Relaxed point defects in AsTa29N50 (Cm)

Each is one defect in a periodic cell, named by the atoms that it adds and removes. Nearby atoms may have rearranged, and its site needn't be the most stable one. Unless it was free, the lattice is the bulk crystal's, which may come from another functional.

One N vacancy (AsN49Ta29), relaxed in r2SCAN:
79
Lattice="10.2807 0 0.0216 0.0038 0 10.3303 -15.421 -9.6092 -0.0325" pbc="T T T"
Ta -3.144 -5.786 0.008
Ta 1.997 -3.823 0.019
Ta 2.043 0 0.031
N -4.658 -5.76 1.35
N -9.755 -7.668 1.354
N 0.483 -3.849 1.36
N 5.666 -1.941 1.386
N 0.51 0 1.484
N 3.343 0 1.623
Ta 8.827 0 1.743
N -7.088 -7.656 1.776
N -1.998 -5.8 1.838
N 3.142 -3.809 1.849
N -1.948 -1.953 1.787
Ta -11.625 -7.74 1.959
Ta -6.496 -5.728 1.965
Ta -1.356 -3.881 1.976
Ta 3.796 -1.869 1.991
Ta -8.842 -7.673 3.179
Ta -3.741 -5.854 3.211
Ta 1.4 -3.756 3.222
Ta 6.579 -1.936 3.211
N -3.17 -7.856 3.327
N -8.317 -5.751 3.333
N -3.177 -3.858 3.344
N 1.971 -1.753 3.338
As 0.978 0 3.287
N 7.417 0 3.347
N -10.716 -7.745 3.785
N -5.616 -5.802 3.795
N -0.476 -3.807 3.806
N 4.705 -1.864 3.818
Ta -12.257 -7.738 5.126
N -2.716 -5.801 5.114
Ta -7.159 -5.739 5.138
Ta -2.019 -3.87 5.149
N 2.425 -3.809 5.125
N -7.834 -7.673 5.161
N -2.693 -1.936 5.172
Ta 3.164 -1.871 5.158
N 2.565 0 5.356
Ta 8.188 0 5.358
N -10.751 -7.661 6.515
N -5.626 -5.753 6.504
N -0.486 -3.856 6.515
N 4.67 -1.948 6.547
N 9.809 0 6.471
N -3.148 -7.675 6.992
N -8.297 -5.742 6.952
N -3.157 -3.867 6.963
N 1.992 -1.935 7.003
N 7.08 0 6.976
Ta -8.926 -7.63 7.124
Ta -3.778 -5.784 7.124
Ta 1.362 -3.825 7.135
Ta 1.428 0 7.126
Ta 6.495 -1.979 7.156
Ta -6.504 -5.759 8.341
Ta -11.665 -7.671 8.351
Ta -1.364 -3.85 8.352
Ta 3.756 -1.938 8.384
Ta 8.943 0 8.391
N -7.121 -7.691 8.489
N -1.989 -5.759 8.506
N 3.151 -3.851 8.517
N -1.981 -1.918 8.499
N 3.146 0 8.519
N -9.799 -7.65 8.962
N -4.662 -5.779 8.958
N 0.479 -3.831 8.969
N 5.622 -1.959 8.994
N 0.466 0 8.993
N -2.44 -7.675 10.305
Ta -8.277 -7.615 10.305
N -7.574 -5.742 10.313
N -2.433 -3.867 10.323
Ta -3.137 -1.994 10.316
N 2.701 -1.934 10.316
N 7.87 0 10.329
